Relaxed structures: P63/m Ti3Se4(10-10) on Pm-3m YZn(110)

1 cell of Ti3Se4(10-10) on 2 of YZn(110), with [0001] along [001]; the film is strained by +1.9% and −0.4% in the plane and −0.6% along its normal. The learned potential PET-MAD placed the film on the substrate, for up to three pairs of terminations. DFT then relaxed up to 6 Å on each side of the interface, with the rest of the substrate held and the rest of the film rigid, and the same atoms of each slab alone.

The strained slab of P63/m Ti3Se4(10-10) alone (16 Se and 12 Ti atoms), relaxed in r2SCAN+rVV10:
28
Lattice="3.5529 0 0 0 10.0492 0 0 0 28.8" pbc="T T F"
Se 0.008 2.467 6.839
Se 1.785 5.557 6.864
Se 1.785 9.136 7.217
Ti 0.008 7.307 7.508
Ti 1.785 1.528 8.359
Ti 0.008 4.43 8.471
Ti 1.785 8.577 9.729
Se 0.008 0.435 9.902
Se 0.008 6.71 9.898
Se 1.785 3.476 10.047
Ti 1.785 1.285 11.61
Se 1.785 8.866 12.322
Se 0.009 2.264 13.143
Ti 0.008 9.845 13.858
Se 0.01 7.607 15.28
Se 1.786 0.569 15.585
Se 1.786 4.322 15.713
Ti 0.008 2.506 15.773
Ti 1.787 6.756 16.876
Ti 0.012 9.433 17.089
Se 0.008 1.809 18.238
Ti 1.787 3.629 18.156
Se 0.009 5.553 18.361
Se 1.787 8.564 18.673
Ti 1.787 6.337 20.132
Se 1.778 3.782 20.827
Se 0.011 7.412 21.689
Ti 0.003 5.062 21.95

The interface (16 Se, 12 Ti, 10 Y and 10 Zn atoms), relaxed in r2SCAN+rVV10:
48
Lattice="3.5529 0 0 0 10.0492 0 0 0 40.32" pbc="T T F"
Y 3.55 5.019 6.613
Y 3.55 10.044 6.613
Zn 1.774 2.506 6.667
Zn 1.774 7.53 6.667
Zn 1.78 -0.001 9.058
Y 0.004 2.509 9.108
Zn 1.78 5.024 9.058
Y 0.004 7.534 9.108
Y 0 0 11.599
Zn 1.776 2.512 11.599
Y 0 5.025 11.599
Zn 1.776 7.537 11.599
Y 0.001 2.485 13.909
Y 0.002 7.524 14.202
Zn 1.778 9.998 14.221
Zn 1.778 4.931 14.345
Zn 1.778 2.868 16.137
Zn 1.778 7.629 16.534
Y 0.001 0.238 16.812
Y 0.001 5.037 16.965
Ti 1.778 2.552 18.592
Se 1.778 0.014 19.031
Se 0.001 3.836 19.796
Ti 0.002 1.286 20.465
Se 0.002 9.121 22
Se 1.778 2.055 22.239
Se 1.778 5.789 22.408
Ti 0.002 3.958 22.478
Ti 1.778 8.233 23.574
Ti 0.002 0.911 23.788
Se 0 3.318 24.944
Ti 1.778 5.134 24.882
Se 0.002 7.074 25.065
Se 1.78 0.036 25.375
Ti 1.777 7.84 26.794
Se 1.777 5.372 27.506
Se 0.001 8.819 28.327
Ti 0 6.351 29.041
Se 0 4.163 30.58
Se 1.777 0.946 30.677
Se 1.776 7.208 30.741
Ti 0.001 9.134 30.895
Ti 1.777 3.234 32.172
Ti 0.002 6.092 32.27
Ti 1.775 0.306 33.044
Se 3.552 8.55 33.412
Se 0.001 2.064 33.74
Se 1.776 5.185 33.802

The strained slab of P63/m Ti3Se4(10-10) alone (16 Se and 12 Ti atoms), relaxed in r2SCAN+rVV10:
28
Lattice="3.5529 0 0 0 10.0492 0 0 0 28.8" pbc="T T F"
Ti 1.781 2.536 6.809
Se 1.779 0.194 7.052
Se 0.004 3.845 7.954
Ti 0.002 1.288 8.651
Se 0.002 9.118 10.133
Se 1.779 2.068 10.404
Ti 0.002 3.971 10.615
Se 1.779 5.795 10.558
Ti 1.779 8.243 11.714
Ti 0.003 0.915 11.929
Ti 1.779 5.141 13.027
Se 0.001 3.325 13.089
Se 0.002 7.08 13.211
Se 1.78 0.043 13.521
Ti 1.777 7.847 14.939
Se 1.777 5.379 15.652
Se 0.001 8.826 16.472
Ti 0.001 6.358 17.187
Se 0 4.17 18.725
Se 1.778 0.953 18.822
Se 1.777 7.215 18.887
Ti 0.001 9.141 19.041
Ti 1.777 3.241 20.318
Ti 0.003 6.098 20.416
Ti 1.775 0.313 21.189
Se 3.553 8.557 21.557
Se 0.002 2.071 21.886
Se 1.777 5.192 21.947

The interface (16 Se, 12 Ti, 10 Y and 10 Zn atoms), relaxed in r2SCAN+rVV10:
48
Lattice="3.5529 0 0 0 10.0492 0 0 0 43.2" pbc="T T F"
Zn 1.774 2.506 7.525
Y 3.55 5.019 7.471
Zn 1.774 7.53 7.525
Y 3.55 10.044 7.471
Zn 1.78 -0.001 9.916
Zn 1.78 5.024 9.916
Y 0.004 2.509 9.966
Y 0.004 7.534 9.966
Y 0 0 12.457
Zn 1.776 2.512 12.457
Y 0 5.025 12.457
Zn 1.776 7.537 12.457
Zn 1.777 0.036 14.702
Zn 1.775 5.071 14.947
Y 3.546 2.538 15.111
Y 0 7.577 15.14
Zn 1.733 0.486 17.062
Zn 1.746 4.043 17.244
Se 3.51 8.402 17.823
Y 3.504 2.05 18.901
Y 3.518 5.778 18.937
Ti 1.733 9.295 19.514
Se 1.737 7.031 20.887
Se 3.511 0.048 21.194
Se 3.512 3.669 21.268
Ti 1.735 1.837 21.708
Ti 3.513 6.131 22.56
Ti 1.736 8.873 22.729
Ti 3.511 3.06 23.793
Se 1.735 4.965 24.011
Se 1.735 1.193 24.089
Se 3.513 8.007 24.314
Ti 3.511 5.762 25.732
Se 3.51 3.293 26.445
Se 1.734 6.741 27.265
Ti 1.734 4.273 27.98
Se 1.736 2.035 29.403
Se 3.511 5.046 29.707
Se 3.511 8.799 29.835
Ti 1.735 6.956 29.928
Ti 3.513 1.159 31.018
Ti 1.737 3.871 31.183
Ti 3.511 8.058 32.151
Se 1.734 6.278 32.439
Se 1.735 9.925 32.618
Se 3.512 3.048 32.792
Ti 3.517 1.02 34.209
Se 1.742 1.251 35.84

The strained slab of P63/m Ti3Se4(10-10) alone (16 Se and 12 Ti atoms), relaxed in r2SCAN+rVV10:
28
Lattice="3.5529 0 0 0 10.0492 0 0 0 32" pbc="T T F"
Se 3.514 8.778 7.08
Ti 1.738 9.04 8.695
Se 1.737 6.979 10.068
Se 3.514 0.079 10.31
Se 3.514 3.717 10.427
Ti 1.738 1.931 10.728
Ti 3.514 6.103 11.661
Ti 1.738 8.868 11.833
Ti 3.513 3.037 12.916
Se 1.737 1.191 13.118
Se 1.737 4.949 13.133
Se 3.515 7.991 13.423
Ti 3.512 5.745 14.842
Se 3.512 3.277 15.554
Se 1.736 6.725 16.375
Ti 1.736 4.256 17.089
Se 1.738 2.018 18.512
Se 3.513 5.03 18.817
Se 3.513 8.783 18.944
Ti 1.737 6.94 19.037
Ti 3.514 1.143 20.128
Ti 1.739 3.855 20.293
Ti 3.512 8.042 21.261
Se 1.735 6.262 21.549
Se 1.737 9.909 21.728
Se 3.513 3.032 21.901
Ti 3.519 1.004 23.318
Se 1.744 1.234 24.95
